Relaxed surfaces of Sc5Ge2Sb2 (Cmce)

Miller indices refer to the conventional cell with roughly a = 14.3 Å, b = 7.4 Å, c = 7.3 Å. A slab's termination, or an adsorbate's site, needn't be the most stable one. Unless it was free, the lattice is the bulk crystal's, which may come from another functional.

A (100) slab (8 Ge, 8 Sb and 20 Sc atoms, net moment 4 μB), relaxed in r2SCAN+rVV10:
36
Lattice="7.4226 0 0 0 7.4363 0 0 0 27.8252" pbc="T T F"
Sb 0 0 7.412
Sb 3.711 3.718 7.412
Sc 2.467 1.247 8.56
Sc 6.179 2.471 8.56
Sc 1.244 4.965 8.56
Sc 4.955 6.189 8.56
Sc 0 0 10.367
Ge 4.737 1.024 10.363
Ge 1.026 2.694 10.363
Sc 3.711 3.718 10.367
Ge 6.397 4.743 10.363
Ge 2.686 6.412 10.363
Sc 2.508 1.208 12.136
Sc 6.22 2.51 12.136
Sc 1.203 4.927 12.136
Sc 4.914 6.228 12.136
Sb 0 0 13.285
Sb 3.711 3.718 13.285
Sb 3.711 0 14.54
Sb 0 3.718 14.54
Sc 6.22 1.208 15.689
Sc 2.508 2.51 15.689
Sc 4.914 4.927 15.689
Sc 1.203 6.228 15.689
Sc 3.711 0 17.458
Ge 1.026 1.024 17.462
Ge 4.737 2.694 17.462
Sc 0 3.718 17.458
Ge 2.686 4.743 17.462
Ge 6.397 6.412 17.462
Sc 6.179 1.247 19.266
Sc 2.467 2.471 19.266
Sc 4.955 4.965 19.266
Sc 1.244 6.189 19.266
Sb 3.711 0 20.414
Sb 0 3.718 20.414

A (312) slab (16 Ge, 16 Sb and 40 Sc atoms, net moment 7.8 μB), relaxed in r2SCAN+rVV10 with the first 33 atoms held:
72
Lattice="10.9289 0 0 0.8277 13.1776 0 0 0 26.9392" pbc="T T F"
Sc 3.495 6.796 11.329
Ge 8.611 4.162 11.736
Sc 1.347 10.066 11.734
Sc 8.101 1.341 11.809
Sb 10.301 7.88 11.794
Ge 6.228 7.448 11.888
Sc 2.456 1.818 12.005
Sc 4.618 9.804 12.11
Sc 5.953 4.612 12.214
Ge 3.008 12.16 12.331
Sc 11.236 5.088 12.41
Sb 9.864 11.727 12.425
Ge 10.726 2.267 12.484
Sc 7.889 9.541 12.485
Sc 5.741 12.812 12.89
Sb 3.162 4.507 13.154
Sc 8.408 6.43 13.47
Sb 2.726 8.353 13.785
Sc 0.147 0.048 14.049
Sb 6.952 1.133 14.514
Sc 8.927 3.319 14.454
Sc 5.58 7.771 14.529
Ge 6.09 10.592 14.456
Ge 2.879 0.7 14.608
Sc 10.864 8.248 14.725
Sc 1.27 3.056 14.83
Sc 3.432 11.042 14.934
Sb 6.516 4.979 15.145
Ge 10.589 5.412 15.051
Sc 8.715 11.518 15.13
Sc 4.541 2.793 15.205
Ge 8.205 8.697 15.204
Sc 2.392 6.064 15.61
Sc 10.722 0.066 7.78
Sc 3.39 6.823 8.216
Sb 8.594 8.666 8.368
Sb 1.94 1.461 8.967
Ge 8.711 1.018 9.131
Sc 11.362 8.336 9.076
Ge 0.977 11.022 9.095
Sb 1.126 5.512 9.42
Ge 5.509 5.652 9.449
Sc 5.899 8.573 9.379
Sc 7.101 3.344 9.451
Sc 9.233 11.378 9.501
Sc 3.602 11.829 9.718
Sc 10.43 3.075 9.807
Ge 3.17 9.02 9.75
Sc 3.455 3.845 9.906
Sc 8.298 6.366 10.129
Sb 6.445 11.328 10.389
Sc 0.006 0.014 10.822
Sb 5.26 1.877 11.05
Sb 11.555 10.99 15.903
Sc 5.873 12.844 16.121
Sb 10.367 1.564 16.563
Sc 8.501 6.502 16.802
Ge 2.74 3.802 17.096
Sc 2.369 8.994 17.117
Sc 6.369 9.757 17.144
Sc 2.271 1.037 17.221
Sc 7.561 1.483 17.429
Ge 11.255 7.205 17.375
Sb 4.726 7.344 17.369
Sc 9.709 9.499 17.499
Sc 10.981 4.344 17.574
Ge 4.889 1.865 17.842
Sc 5.414 4.574 17.825
Ge 8.084 11.835 17.801
Sb 3.937 11.398 17.969
Sb 8.217 4.184 18.508
Sc 6.076 12.809 19.157

A (011) slab (16 Ge, 16 Sb and 40 Sc atoms, net moment 15 μB), relaxed in r2SCAN+rVV10:
72
Lattice="10.5069 0 0 0 14.1941 0 0 0 25.7166" pbc="T T F"
Ge 8.173 0 7.774
Sb 7.941 4.237 8.68
Sb 2.248 4.289 8.671
Sb 2.248 9.905 8.671
Sb 7.941 9.957 8.68
Ge 4.107 0 8.837
Sc 6.298 1.678 8.829
Sc 6.298 12.517 8.829
Ge 1.386 0 8.86
Sc 9.854 1.84 8.88
Sc 5.057 4.68 8.912
Sc 5.057 9.514 8.912
Sc 9.854 12.354 8.88
Sc 2.546 7.097 9.12
Sc 7.662 7.097 9.084
Sc 10.37 5.342 9.969
Sc 10.37 8.852 9.969
Ge 5.103 7.097 10.112
Ge 8.055 0 10.314
Sc 2.738 1.842 10.344
Sc 2.738 12.352 10.344
Sb 5.277 2.952 11.345
Sb 5.277 11.242 11.345
Sc 0.171 0 11.466
Sc 5.361 0 11.465
Sb 0.146 2.939 11.558
Ge 8.943 7.097 11.643
Sb 0.146 11.255 11.558
Sc 3.391 5.259 11.697
Sc 6.84 5.38 11.653
Ge 1.355 7.097 11.663
Sc 6.84 8.814 11.653
Sc 3.391 8.935 11.697
Sc 7.986 1.84 12.352
Sc 7.986 12.354 12.352
Ge 2.772 0 12.571
Ge 5.113 7.097 13.146
Sc 10.406 5.257 13.365
Sc 10.406 8.937 13.365
Sc 4.494 1.838 14.019
Sc 4.494 12.356 14.019
Ge 6.53 0 14.054
Ge 9.449 0 14.074
Sc 1.044 1.717 14.064
Sc 1.044 12.477 14.064
Sb 7.739 4.158 14.159
Sb 7.739 10.036 14.159
Sc 2.524 7.097 14.252
Sc 7.714 7.097 14.251
Sb 2.608 4.145 14.371
Sb 2.608 10.049 14.371
Sc 5.147 5.255 15.372
Ge 10.337 7.097 15.403
Sc 5.147 8.939 15.372
Ge 2.782 0 15.604
Sc 8.022 1.755 15.748
Sc 8.022 12.439 15.748
Sc 0.223 0 16.633
Sc 5.339 0 16.596
Sc 2.828 2.417 16.805
Sc 8.538 5.257 16.837
Sc 8.538 8.937 16.837
Sc 2.828 11.777 16.805
Sc 1.587 5.42 16.888
Ge 3.778 7.097 16.88
Ge 6.499 7.097 16.856
Sc 1.587 8.775 16.888
Sb 5.637 2.808 17.046
Sb 10.45 2.86 17.037
Sb 10.45 11.334 17.037
Sb 5.637 11.386 17.046
Ge 10.219 7.097 17.943

A (131) slab (20 Ge, 20 Sb and 50 Sc atoms, net moment 11.6 μB), relaxed in r2SCAN+rVV10:
90
Lattice="10.9289 0 0 -4.1576 15.4753 0 0 0 25.5646" pbc="T T F"
Sb 8.226 5.144 7.424
Sc 2.125 1.356 7.646
Sb 6.222 12.798 7.612
Ge -1.046 10.256 7.693
Sc 5.456 4.021 7.75
Sc 4.232 14.78 8.138
Sc -0.159 3.917 8.222
Sc 6.332 7.123 8.246
Sc -1.423 7.689 8.204
Ge 10.52 1.24 8.335
Sc 3.174 6.545 8.257
Sc 1.586 10.129 8.311
Ge 2.017 12.86 8.277
Sb 4.426 9.226 8.378
Sb 6.462 1.479 8.522
Ge 2.617 3.813 8.464
Sc 7.356 10.346 8.659
Sc -0.694 12.661 8.83
Sc 4.217 11.91 9.702
Sb 1.016 7.629 9.844
Sc 7.024 14.493 9.854
Sb -1.045 15.4 9.91
Ge 4.915 5.407 10.035
Ge 7.878 8.088 10.324
Sc 8.85 1.671 10.43
Sc 1.776 14.661 10.387
Sc 1.234 2.127 10.519
Sc 4.527 2.6 10.452
Sc 7.548 5.182 10.532
Sc -0.821 9.882 10.497
Ge 1.416 11.785 10.571
Sb -0.658 4.276 11.032
Sb -2.705 12.041 10.976
Ge 4.425 14.366 11.018
Sc 2.24 5.225 11.069
Sc 5.193 7.855 11.167
Sc -0.978 7.018 12.036
Sc 2.045 9.549 12.071
Ge 10.685 0.439 12.296
Sb 6.933 2.774 12.328
Sb 4.888 10.517 12.274
Ge 2.88 3.05 12.617
Sc 7.672 9.655 12.703
Sc -0.27 12.223 12.71
Sc 5.06 4.933 12.782
Sc 2.981 12.67 12.782
Sc 2.448 0.21 12.862
Ge 7.24 6.816 12.948
Sc 6.233 13.117 12.855
Sb 3.186 7.091 13.237
Ge -0.566 9.426 13.268
Sb 1.074 14.824 13.29
Sc 8.074 0.316 13.493
Sc 0.169 2.847 13.528
Sc 4.927 2.011 14.398
Sc 7.88 4.641 14.496
Sb -0.151 5.59 14.532
Ge 1.537 10.974 14.547
Sb -2.262 13.3 14.588
Sc 2.572 4.684 15.033
Sc -2.043 7.739 15.046
Ge 4.546 13.555 14.994
Sc 5.593 7.266 15.113
Sc 1.27 8.194 15.135
Sc -4.146 15.459 15.068
Ge 2.242 1.777 15.24
Sc 4.186 10.68 15.178
Ge 5.205 4.459 15.53
Sb 9.104 2.236 15.72
Sb 7.007 9.94 15.655
Sc -1.062 10.848 15.711
Sc 1.745 13.431 15.863
Sc 6.656 12.68 16.735
Sc -1.394 14.995 16.905
Sb 3.658 8.387 17.042
Ge 7.503 6.053 17.101
Sb 5.693 0.64 17.187
Ge -0.4 8.625 17.229
Sc 3.788 2.742 17.318
Sc 6.946 3.321 17.307
Sc -0.65 5.948 17.342
Ge 3.945 12.481 17.288
Sc 4.376 15.212 17.253
Sc 0.614 2.177 17.361
Sc 1.73 10.561 17.427
Sc 4.663 5.845 17.814
Sc 7.995 8.509 17.919
Ge -3.921 15.085 17.871
Sb -0.26 12.543 17.952
Sb 1.894 4.721 18.141

A (113) slab (20 Ge, 20 Sb and 50 Sc atoms, net moment 11.4 μB), relaxed in r2SCAN+rVV10:
90
Lattice="8.0089 0 0 2.3101 21.0874 0 0 0 25.5712" pbc="T T F"
Sb 1.052 7.395 7.439
Ge 5.527 10.44 7.621
Sb 6.26 18.205 7.562
Sc 6.85 0.679 7.696
Sc 0.764 4.456 7.705
Sc 8.593 16.704 8.136
Sc 3.815 2.826 8.226
Sc 3.495 6.127 8.2
Sc 3.148 9.365 8.192
Ge 7.228 14.138 8.239
Sc 4.714 12.993 8.274
Sc 4.359 20.178 8.267
Sb 6.014 4.845 8.397
Ge 9.841 19.274 8.4
Ge 1.207 1.722 8.517
Sc 6.318 7.997 8.531
Sb 3.185 15.481 8.6
Sc 7.749 11.472 8.738
Sc 5.806 16.04 9.722
Sb 2.499 11.743 9.812
Sc 7.566 19.336 9.937
Ge 2.255 4.32 9.998
Sb 5.377 1.262 10.073
Ge 4.045 7.895 10.257
Sc 9.065 14.293 10.322
Sc 5.157 10.536 10.432
Sc 7.633 3.287 10.45
Sc 1.349 6.816 10.517
Ge 6.392 13.215 10.517
Sc 2.716 17.779 10.463
Sc 10.286 21.07 10.57
Sb 7.766 9.279 10.81
Sc 2.69 1.742 11.113
Ge 8.107 16.78 11.067
Sb 4.885 19.804 11.102
Sc 4.523 5.225 11.164
Sc 2.455 9.616 11.993
Sc 4.114 13.239 12.02
Sb 7.185 5.66 12.258
Sb 4.295 16.205 12.374
Ge 9.073 19.21 12.369
Sc 5.617 8.125 12.597
Sc 7.314 11.677 12.6
Ge 0.44 1.83 12.665
Sc 1.72 4.389 12.786
Sc 6.879 14.932 12.786
Ge 2.999 6.948 12.906
Sc 5.831 0.652 12.974
Sc 6.445 18.188 12.971
Ge 4.685 10.655 13.202
Sb 9.463 13.66 13.197
Sb 4.263 3.117 13.313
Sc 9.645 16.626 13.551
Sc 3.295 20.249 13.578
Sc 6.926 3.552 14.407
Sc 8.758 7.036 14.459
Sb 8.874 10.061 14.47
Ge 5.652 13.085 14.504
Sb 5.992 20.586 14.761
Sc 3.472 8.795 15.002
Sc 2.09 1.961 15.054
Sc 3.816 5.49 15.121
Sc 3.034 12.086 15.108
Ge 7.367 16.649 15.054
Sc 8.602 19.328 15.139
Sc 4.694 15.572 15.249
Ge 7.403 0.882 15.315
Sb 6.072 7.515 15.498
Ge 1.184 4.457 15.573
Sc 6.193 10.529 15.634
Sc 7.953 13.824 15.849
Sb 3.251 18.121 15.759
Sc 6.01 18.393 16.833
Sc 5.13 0.781 17.041
Sb 2.565 14.384 16.971
Ge 2.233 7.056 17.054
Sb 5.434 3.932 17.174
Ge 3.918 10.591 17.171
Sc 7.633 5.951 17.345
Sc 1.39 9.687 17.304
Ge 6.531 15.727 17.332
Sc 9.045 16.872 17.297
Sc 7.954 2.65 17.371
Sc 5.166 13.161 17.435
Sc 2.602 20.5 17.379
Sc 2.676 4.321 17.866
Sc 4.599 8.098 17.875
Sb 7.499 11.66 18.009
Ge 8.232 19.425 17.951
Sb 2.388 1.382 18.132

A (421) slab (20 Ge, 20 Sb and 50 Sc atoms, net moment 9.4 μB), relaxed in r2SCAN+rVV10 with the first 43 atoms held:
90
Lattice="10.9289 0 0 3.3298 14.7832 0 0 0 28.6703" pbc="T T F"
Ge 9.862 7.435 11.716
Sc 9.806 1.897 11.874
Sc 3.643 3.125 11.947
Sc 7.204 6.819 11.943
Sc 8.39 9.903 11.91
Sc 9.576 12.987 11.878
Ge 6.917 12.37 12.105
Ge 1.61 1.127 12.255
Sc 1.558 6.452 12.304
Sc 5.119 10.145 12.299
Sb 12.366 13.811 12.344
Sb 5.683 1.044 12.689
Sc 9.659 4.951 13.123
Sb 2.707 8.859 13.556
Sc 6.831 3.451 13.942
Sb 10.282 10.876 13.902
Sc 6.601 14.541 13.946
Ge 6.78 8.776 13.991
Ge 4.802 12.316 14.141
Sc 0 0 14.335
Sc 1.186 3.084 14.303
Sc 4.746 6.777 14.298
Sc 9.512 8.006 14.372
Sc 13.073 11.699 14.367
Ge 9.456 2.467 14.529
Sc 7.658 0.243 14.724
Ge 7.479 6.008 14.679
Sc 7.427 11.332 14.729
Sb 3.977 3.908 14.769
Sb 11.552 5.924 15.114
Sc 4.599 9.832 15.547
Sb 8.576 13.739 15.981
Sb 1.892 0.973 16.326
Sc 9.14 4.638 16.371
Sc 12.701 8.331 16.366
Ge 12.649 13.656 16.416
Ge 7.342 2.413 16.566
Sc 7.055 7.964 16.728
Sc 10.615 11.658 16.723
Sc 4.683 1.796 16.792
Sc 5.869 4.88 16.76
Sc 4.453 12.886 16.797
Ge 4.397 7.348 16.954
Sc 4.284 0.424 7.769
Sb 5.314 13.846 8.577
Sb 9.505 1.088 9.087
Ge 9.299 13.81 9.231
Ge 4.03 2.564 9.269
Sc 9.475 8.509 9.257
Sc 1.335 1.842 9.532
Sc 2.556 4.982 9.535
Sc 7.264 11.812 9.483
Ge 12.055 7.359 9.568
Sc 11.967 13.097 9.554
Sb 6.559 8.891 9.794
Sc 6.65 1.583 9.923
Sc 10.234 5.237 9.943
Ge 9.947 11.086 9.864
Sc 3.638 8.277 10.202
Sb 3.099 11.073 10.234
Sc 3.788 0.051 10.739
Sb 7.776 4.036 11.088
Sc 11.679 9.667 11.4
Sc 4.265 13.397 11.41
Sb 4.449 5.872 11.512
Ge 0.938 3.883 11.582
Sc 2.62 5.142 17.125
Sb 9.798 8.939 17.149
Ge 13.315 10.895 17.098
Sc 9.989 1.393 17.241
Sb 6.477 10.734 17.58
Sc 10.476 14.724 17.925
Sc 10.607 6.525 18.363
Sb 11.15 3.709 18.567
Sc 4.012 9.558 18.744
Ge 4.238 3.732 18.842
Sc 7.631 13.157 18.758
Sb 7.732 5.866 18.855
Sc 11.688 9.798 19.129
Sc 12.941 12.938 19.14
Sc 2.3 1.588 19.156
Sc 6.958 2.958 19.187
Ge 2.185 7.38 19.208
Ge 4.974 0.929 19.436
Sc 4.842 6.319 19.426
Ge 10.253 12.218 19.41
Sb 4.787 13.561 19.622
Sb 8.964 0.957 20.074
Sc 2.189 4.844 20.23
Sc 10.005 14.363 20.901

A (112) slab (16 Ge, 16 Sb and 40 Sc atoms, net moment 8.4 μB), relaxed in r2SCAN+rVV10 with the first 27 atoms held:
72
Lattice="8.0089 0 0 -1.1295 15.1115 0 0 0 27.666" pbc="T T F"
Sc 0.701 3.913 11.499
Sc -0.111 11.045 11.739
Sc 3.44 5.726 11.86
Sc 6.99 0.407 11.981
Sc 6.178 7.539 12.221
Sc 3.852 2.479 12.31
Sb 6.022 4.55 12.525
Sb 2.577 11.594 12.814
Sc 1.002 14.085 12.792
Ge 1.237 1.55 13.033
Ge 6.396 12.986 13.215
Sc 5.159 10.419 13.479
Ge 3.923 7.852 13.742
Ge 2.203 4.176 13.924
Sb -0.267 9.243 14.143
Sc 1.308 6.753 14.165
Sb 5.427 1.176 14.432
Sc 7.597 3.248 14.647
Sc 4.141 13.298 14.736
Sc 4.458 5.319 14.976
Sc 0 0 15.097
Sc 2.421 9.793 15.218
Sc 2.739 1.813 15.458
Sc -0.718 11.864 15.547
Sb 1.453 13.936 15.761
Sc 5.571 8.359 16.029
Sb 7.146 5.868 16.051
Ge 2.13 0.54 7.495
Sb -0.153 5.598 7.647
Sb 4.462 12.685 7.791
Sc 1.206 3.054 7.864
Sc 6.606 14.688 8.21
Sc 4.155 9.813 8.432
Sc 4.32 1.522 8.627
Sc 6.902 11.467 8.686
Sc 1.724 13.334 8.82
Sc 2.32 6.19 8.938
Sc 7.239 8.08 9.088
Sb 1.403 10.199 9.094
Sb 7.034 2.147 9.522
Sc 5.671 4.808 9.563
Ge 4.63 7.308 9.761
Ge 3.02 3.636 9.862
Sc 1.698 1.026 10.308
Ge -0.563 13.538 10.486
Ge 5.657 9.905 10.705
Sc 4.77 12.472 10.897
Sb 3.156 14.923 10.955
Sb 0.843 6.941 11.269
Sc 3.007 9.008 11.398
Ge 4.682 10.93 16.252
Ge 2.899 7.322 16.474
Sc 1.715 4.711 16.671
Ge 0.457 2.094 17.004
Ge 5.655 13.557 17.148
Sc 5.755 0.977 17.396
Sb 4.35 3.572 17.465
Sb 0.893 10.556 17.722
Sc 3.003 12.673 17.912
Sc 0.609 7.495 18.112
Sc -0.074 14.633 18.18
Sc 7.094 4.108 18.49
Sc 3.479 9.479 18.456
Sc 3.735 6.155 18.735
Sc 6.247 11.063 18.655
Sb 5.921 8.053 19.095
Sc 2.125 2.634 19.213
Sb 3.624 0.088 19.389
Ge 7.604 1.552 19.411
Ge 1.34 5.241 19.432
Sc 5.124 14.113 19.882
Ge 4.15 11.637 20.053

A (313) slab (20 Ge, 20 Sb and 50 Sc atoms, net moment 10.4 μB), relaxed in r2SCAN+rVV10 with the first 35 atoms held:
90
Lattice="13.2035 0 0 5.5741 14.0912 0 0 0 25.7784" pbc="T T F"
Sc 14.486 8.652 11.138
Sc 4.413 11.035 11.194
Ge 14.769 11.375 11.186
Sb 14.767 5.744 11.524
Sb 10.952 12.79 11.524
Sc 6.316 7.809 11.661
Sc 9.446 10.193 11.717
Sc 3.073 0.51 11.819
Sc 6.202 2.893 11.875
Sb 10.955 4.958 12.012
Sb 7.14 12.004 12.012
Sc 13.68 13.758 12.342
Sc 11.235 2.051 12.398
Ge 16.527 13.418 12.35
Ge 0.879 1.893 12.7
Sc 3.13 3.657 12.821
Sc 12.518 10.702 12.821
Ge 5.38 5.42 12.942
Sc 8.227 5.263 13.243
Sc 11.357 7.646 13.299
Ge 8.509 7.986 13.291
Sb 8.508 2.355 13.629
Sb 4.693 9.401 13.629
Sc 13.261 4.42 13.766
Sc 3.187 6.804 13.822
Sc 15.591 11.212 13.924
Sc 5.517 13.595 13.98
Sb 4.696 1.569 14.117
Sb 14.085 8.615 14.117
Sc 7.421 10.369 14.448
Ge 10.268 10.029 14.456
Sc 10.55 12.753 14.504
Ge 13.398 12.595 14.805
Sc 10.074 0.268 14.926
Sc 6.259 7.313 14.926
Sc 13.215 0.369 7.744
Sb 10.268 11.755 7.822
Ge 10.085 6.149 8.207
Sc 7.446 6.461 8.298
Sc 10.474 8.893 8.273
Sc 6.192 3.429 8.727
Ge 13.243 8.745 8.668
Sc 15.636 10.365 8.702
Ge 17.888 12.193 8.689
Sc 7.55 12.001 9.034
Sc 4.935 0.251 9.09
Ge 2.194 0.603 9.147
Sb 11.735 2.218 9.303
Sb 7.743 9.124 9.401
Sc 12.569 11.323 9.526
Sc 9.394 3.951 9.637
Sb 7.757 1.218 9.657
Sc 12.351 6.332 9.703
Sc 15.752 13.622 9.653
Sb 4.064 8.331 9.837
Ge 4.031 2.737 10.231
Sc 1.256 2.988 10.265
Sc 4.286 5.486 10.362
Ge 7.14 5.224 10.621
Sc 9.368 7.081 10.773
Ge 11.667 8.843 10.819
Sc 18.773 14.085 10.779
Ge 12.315 2.086 15.025
Sc 1.937 1.886 15.324
Ge 2.253 4.61 15.349
Sc 5.141 4.215 15.39
Sb 7.756 13.061 15.803
Sb 11.707 6.105 15.94
Sc 10.101 3.36 15.994
Sc 9.308 7.846 15.984
Sc 7.122 1.073 16.102
Sc 12.445 10.234 16.121
Sb 7.917 5.23 16.184
Sb 17.27 12.276 16.242
Ge 4.038 6.647 16.563
Sc 14.495 7.09 16.576
Sc 4.316 9.399 16.642
Sc 13.25 3.931 16.957
Ge 7.118 9.13 17.012
Sc 9.359 11.032 17.001
Ge 11.547 12.74 17.219
Sc 4.039 0.641 17.35
Sc 12.128 0.823 17.386
Sc 14.493 12.57 17.382
Ge 9.449 1.179 17.487
Sb 14.768 9.696 17.779
Sc 3.143 4.283 17.934
Sc 6.289 6.691 17.915
Sb 5.639 2.983 17.998
Sb 1.497 1.949 18.399

A (311) slab (12 Ge, 12 Sb and 30 Sc atoms, net moment 7.9 μB), relaxed in r2SCAN+rVV10 with the first 18 atoms held:
54
Lattice="10.5069 0 0 2.6412 10.6049 0 0 0 25.0118" pbc="T T F"
Sc 2.632 6.701 10.966
Sc 7.885 6.701 10.966
Sc 3.551 3.558 11.404
Sc 6.956 3.562 11.401
Ge 5.248 5.841 11.741
Sc 5.258 8.578 11.668
Sb 2.622 0.848 12.316
Sb 7.875 0.848 12.316
Sc 10.501 2.295 12.542
Ge 1.468 4.744 12.729
Ge 9.039 4.755 12.718
Sc 10.512 7.204 12.905
Sb 2.632 8.651 13.131
Sb 7.885 8.651 13.131
Ge 5.259 3.658 13.706
Sc 5.249 0.921 13.779
Sc 3.551 5.937 14.046
Sc 6.956 5.941 14.043
Sc 2.648 10.487 7.596
Sc 7.97 10.49 7.597
Ge 10.558 9.838 8.042
Sc 8.915 7.497 8.052
Sc 12.183 7.518 8.064
Sb 7.897 4.774 8.687
Sb 2.654 4.855 8.693
Sc 8.02 1.812 9.082
Sc 5.253 6.209 9.06
Ge 6.782 8.619 9.223
Ge 3.804 8.663 9.251
Sc 2.722 0.379 9.449
Sb 5.166 2.004 9.476
Sb 10.818 1.952 9.531
Sc 10.534 4.824 10.161
Ge 10.528 7.568 10.284
Sc 8.834 9.821 10.561
Sc 12.231 9.822 10.582
Sc 2.627 2.807 14.456
Sc 7.852 2.815 14.481
Sc 4.46 10.206 14.942
Sc 11.271 10.217 14.932
Ge 10.484 1.842 15.206
Sc 10.476 4.671 15.304
Sb 5.344 7.498 15.876
Sb 10.204 7.554 15.851
Sc 7.789 9.074 16.025
Ge 3.869 0.941 16.188
Ge 6.566 0.896 16.178
Sc 2.507 7.745 16.349
Sc 5.241 3.407 16.369
Sb 7.883 4.63 16.774
Sb 2.581 4.729 16.77
Ge 13.119 10.503 17.023
Sc 8.725 1.947 17.36
Sc 1.703 1.99 17.351

A (112) slab (16 Ge, 16 Sb and 40 Sc atoms, net moment 6.9 μB), relaxed in r2SCAN+rVV10 with the first 26 atoms held:
72
Lattice="8.0089 0 0 -1.1295 15.1115 0 0 0 27.5833" pbc="T T F"
Sb 5.427 1.176 11.641
Sc 7.597 3.248 11.855
Sc 4.141 13.298 11.944
Sc 4.458 5.319 12.184
Sc 0 0 12.305
Sc 2.421 9.793 12.426
Sc 2.739 1.813 12.666
Sc -0.718 11.864 12.755
Sb 1.453 13.936 12.97
Sc 5.571 8.359 13.237
Sb 7.146 5.868 13.259
Ge 4.676 10.935 13.479
Ge 2.956 7.26 13.66
Sc 1.72 4.693 13.924
Ge 0.483 2.125 14.187
Ge 5.643 13.562 14.369
Sc 5.877 1.027 14.61
Sb 4.302 3.517 14.588
Sb 0.857 10.561 14.877
Sc 3.028 12.633 15.092
Sc 0.701 7.572 15.181
Sc -0.111 14.704 15.421
Sc 3.44 9.385 15.542
Sc 6.99 4.067 15.663
Sc 6.178 11.199 15.903
Sc 3.852 6.138 15.992
Sc 1.662 0.89 7.57
Sb 4.348 0.002 7.92
Ge 5.531 9.89 7.953
Ge -0.736 13.594 7.957
Sb 1.031 6.895 8.216
Sc 4.748 12.515 8.183
Sc 3.146 8.942 8.67
Sc 0.75 3.935 8.764
Sc -0.246 11.064 8.91
Sc 3.468 5.707 9.11
Sc 6.925 0.523 9.213
Sc 6.306 7.634 9.24
Sc 3.819 2.42 9.54
Sb 6.013 4.488 9.559
Sb 2.528 11.541 9.918
Sc 1.112 14.115 10.017
Ge 1.227 1.541 10.248
Ge 6.401 13.034 10.405
Sc 5.165 10.415 10.73
Ge 4.011 7.798 10.93
Ge 2.214 4.17 11.139
Sc 1.326 6.738 11.328
Sb -0.254 9.233 11.322
Sb 6.015 8.188 16.164
Sb 3.706 0.173 16.487
Sc 2.118 2.647 16.501
Ge 1.222 5.215 16.687
Ge 7.452 1.592 16.898
Sc 5.171 14.111 17.111
Ge 3.928 11.519 17.422
Ge 2.227 7.779 17.604
Sb -0.19 12.972 17.894
Sc 1.212 10.32 17.999
Sb 5.466 4.917 18.296
Sc -0.372 7.028 18.32
Sc 5.159 1.795 18.58
Sc 4.477 8.969 18.609
Sc -0.02 3.664 18.697
Sc 2.545 13.517 18.909
Sc 2.717 5.313 18.974
Sc 0.303 0.453 19.172
Sb 2.419 2.46 19.616
Sc 5.628 12.014 19.639
Sb 7.038 9.448 19.769
Ge 3.106 11.013 19.784
Ge 4.795 14.649 19.858

A (511) slab (20 Ge, 20 Sb and 50 Sc atoms, net moment 10.6 μB), relaxed in r2SCAN+rVV10 with the first 32 atoms held:
90
Lattice="10.5069 0 0 -2.6026 14.9284 0 0 0 28.0202" pbc="T T F"
Ge 2.637 1.019 12.211
Sc 7.891 4.653 12.267
Sc 3.571 11.77 12.447
Sc 6.975 11.775 12.445
Sb 2.641 8.921 12.695
Sb 7.895 8.921 12.695
Sc 0 0 12.761
Sc 5.253 0 12.761
Sb 0.01 6.007 12.828
Sb 5.263 6.007 12.828
Sc 0.929 3.154 13.078
Sc 4.334 3.158 13.075
Sc 0.014 10.275 13.255
Ge 5.268 13.909 13.312
Sc 7.879 1.659 13.886
Ge -1.449 12.624 14.006
Ge 1.488 12.611 14.014
Sc 5.269 8.648 14.134
Ge 5.278 11.326 14.708
Sc 2.627 0.032 14.765
Sc 8.814 7.149 14.945
Sc 1.712 7.153 14.943
Sb 2.632 4.3 15.193
Sb 7.885 4.3 15.193
Sb 0 1.385 15.325
Sb 5.253 1.385 15.325
Sc 2.641 10.307 15.259
Sc 7.895 10.307 15.259
Sc 3.571 13.461 15.575
Sc 6.975 13.465 15.573
Sc 5.258 5.653 15.753
Ge 0.005 9.287 15.81
Sc -0.901 5.974 7.644
Sb 0.042 3.162 7.665
Sb 5.31 3.232 7.66
Sc 6.24 6.062 7.675
Sc 0 9.004 7.877
Sc 2.662 4.462 8.315
Ge 7.994 8.208 8.279
Ge 1.246 6.862 9.036
Sc 7.915 2.99 9.112
Ge 4.084 6.782 9.079
Sc 8.022 10.579 9.736
Ge 7.926 5.616 9.804
Sc 2.815 9.111 9.779
Sc 0.902 1.455 9.938
Sc 4.391 1.481 9.937
Sb 7.925 13.559 10.105
Sb 2.658 13.652 10.133
Sb 0.35 10.61 10.225
Sc 0.041 4.572 10.303
Sc 5.284 4.594 10.313
Sb 5.21 10.616 10.358
Sc 6.179 7.79 10.498
Sc -0.839 7.715 10.638
Sc 5.267 14.842 10.765
Ge 2.635 3.558 10.855
Sc 2.653 6.233 11.428
Ge 6.444 2.307 11.537
Ge 9.343 2.287 11.516
Sc 0.048 13.286 11.525
Ge 3.802 8.014 16.498
Ge 6.712 7.994 16.48
Sc -0.008 11.97 16.507
Sc -0.013 4.069 16.601
Ge -0.004 6.746 17.165
Sc 5.28 10.37 17.256
Sc 6.954 2.59 17.389
Sc 3.451 2.515 17.52
Sc 2.613 5.708 17.709
Sc 7.878 5.729 17.717
Sb -0.242 14.635 17.705
Sb 5.385 14.575 17.806
Sb 7.871 11.592 17.883
Sb 2.638 11.666 17.92
Sc 1.751 8.839 18.09
Sc 8.765 8.841 18.076
Sc -0.022 1.184 18.237
Ge 5.229 4.69 18.216
Sc 2.521 14.638 18.33
Sc 5.248 7.317 18.901
Ge 9.033 3.449 18.989
Ge 1.366 3.502 18.955
Sc -0.019 5.841 19.706
Ge 5.248 2.081 19.756
Sc 7.758 1.27 20.121
Sc 3.526 4.24 20.344
Sc 6.89 4.321 20.377
Sb 2.63 7.082 20.356
Sb 7.863 7.127 20.354
